Relaxed surfaces of BaNdAgTe3 (Cmcm)

Miller indices refer to the conventional cell with roughly a = 4.6 Å, b = 14.9 Å, c = 11.8 Å. A slab's termination, or an adsorbate's site, needn't be the most stable one. Unless it was free, the lattice is the bulk crystal's, which may come from another functional.

A (130) slab (8 Ag, 8 Ba, 8 Nd and 24 Te atoms), relaxed in r2SCAN+rVV10:
48
Lattice="10.171 0 0 0 11.6255 0 0 0 28.6958" pbc="T T F"
Te 3.08 8.719 8.329
Ag 5.797 8.719 8.43
Ba 9.8 8.719 8.671
Te 7.144 6.443 9.019
Te 7.144 10.995 9.019
Te 0.972 0.602 9.548
Te 0.972 5.21 9.548
Nd 4.091 5.906 9.524
Nd 4.091 11.532 9.524
Te 4.936 2.906 9.825
Ba 8.456 2.906 10.032
Ag 2.198 2.906 10.606
Ag 2.876 8.719 11.156
Ba 6.855 8.719 11.84
Te 0.122 8.719 11.952
Te 4.086 6.534 12.504
Te 4.086 10.904 12.504
Nd 0.944 0.03 12.652
Nd 0.944 5.782 12.652
Te 8.033 0.673 12.874
Te 8.033 5.139 12.874
Ba 5.341 2.906 13.34
Te 1.923 2.906 13.447
Ag 9.328 2.906 13.931
Ag 9.909 8.719 14.765
Te 7.142 8.719 15.249
Ba 3.725 8.719 15.356
Te 1.033 6.486 15.821
Te 1.033 10.952 15.821
Nd 8.121 5.843 16.044
Nd 8.121 11.595 16.044
Te 4.98 0.721 16.192
Te 4.98 5.092 16.192
Te 8.943 2.906 16.744
Ba 2.211 2.906 16.855
Ag 6.19 2.906 17.54
Ag 6.868 8.719 18.089
Ba 0.61 8.719 18.663
Te 4.13 8.719 18.871
Te 8.094 6.415 19.148
Te 8.094 11.023 19.148
Nd 4.975 0.093 19.171
Nd 4.975 5.72 19.171
Te 1.922 0.63 19.677
Te 1.922 5.183 19.677
Ba 9.437 2.906 20.025
Ag 3.269 2.906 20.266
Te 5.986 2.906 20.367

A (011) slab (6 Ag, 6 Ba, 6 Nd and 18 Te atoms), relaxed in r2SCAN+rVV10:
36
Lattice="4.5579 0 0 0 19.0255 0 0 0 30.1517" pbc="T T F"
Ag 0 3.613 8.277
Te 2.279 5.115 8.593
Te 0 0.881 8.721
Te 2.279 9.782 9.675
Nd 2.279 2.365 10.257
Ba 0 6.909 10.484
Nd 0 11.831 10.524
Te 2.279 14.047 10.474
Ba 0 16.703 10.689
Te 2.279 18.759 12.1
Te 0 3.679 12.245
Ag 2.279 9.78 12.457
Ag 0 1.017 13.113
Te 2.279 7.094 13.259
Te 0 11.163 13.502
Te 0 15.754 14.225
Ba 2.279 3.576 14.872
Nd 0 8.37 15.076
Nd 2.279 17.883 15.076
Ba 2.279 13.164 15.28
Te 0 0.986 15.927
Te 0 5.577 16.65
Te 2.279 9.646 16.893
Ag 0 15.723 17.039
Ag 2.279 6.96 17.695
Te 0 13.061 17.907
Te 2.279 17.007 18.051
Ba 0 0.037 19.463
Nd 0 4.909 19.628
Te 2.279 2.693 19.677
Ba 0 9.831 19.668
Nd 2.279 14.375 19.894
Te 2.279 6.958 20.477
Te 0 15.859 21.43
Te 2.279 11.625 21.559
Ag 0 13.127 21.875

A (010) slab (4 Ag, 4 Ba, 4 Nd and 12 Te atoms), relaxed in r2SCAN+rVV10:
24
Lattice="4.5579 0 0 0 11.6255 0 0 0 30.7417" pbc="T T F"
Ba 0 8.719 8.552
Te 2.279 6.413 9.472
Te 2.279 11.025 9.472
Te 0 2.906 10.313
Ag 2.279 8.719 11.139
Nd 0 0.169 11.666
Nd 0 5.644 11.666
Ag 2.279 2.906 11.994
Te 0 8.719 12.732
Te 2.279 0.684 13.784
Te 2.279 5.129 13.784
Ba 2.279 8.719 15.341
Ba 0 2.906 15.401
Te 0 6.497 16.957
Te 0 10.941 16.957
Te 2.279 2.906 18.009
Ag 0 8.719 18.748
Nd 2.279 5.981 19.076
Nd 2.279 11.457 19.076
Ag 0 2.906 19.602
Te 2.279 8.719 20.428
Te 0 0.6 21.27
Te 0 5.212 21.27
Ba 2.279 2.906 22.189

A (001) slab (4 Ag, 4 Ba, 4 Nd and 12 Te atoms), relaxed in r2SCAN+rVV10 with the first 6 atoms held:
24
Lattice="4.5579 0 0 0 15.0605 0 0 0 27.4255" pbc="T T F"
Ag 2.279 0.448 13.713
Ba 0 3.706 13.713
Te 2.279 6.302 13.713
Ag 0 7.978 13.713
Ba 2.279 11.236 13.713
Te 0 13.833 13.713
Te 2.279 8.704 7.639
Ag 0 7.329 8.278
Ba 0 11.065 8.515
Te 2.279 13.375 9.615
Te 0 5.378 10.174
Nd 2.279 7.411 10.654
Nd 0 0.035 10.955
Te 2.279 2.138 11.466
Te 0 9.671 11.533
Te 2.279 2.141 15.892
Te 0 9.668 15.959
Nd 2.279 7.565 16.47
Nd 0 14.942 16.772
Te 2.279 12.908 17.251
Te 0 5.845 17.81
Ba 2.279 3.534 18.911
Ag 2.279 14.859 19.148
Te 0 1.174 19.787
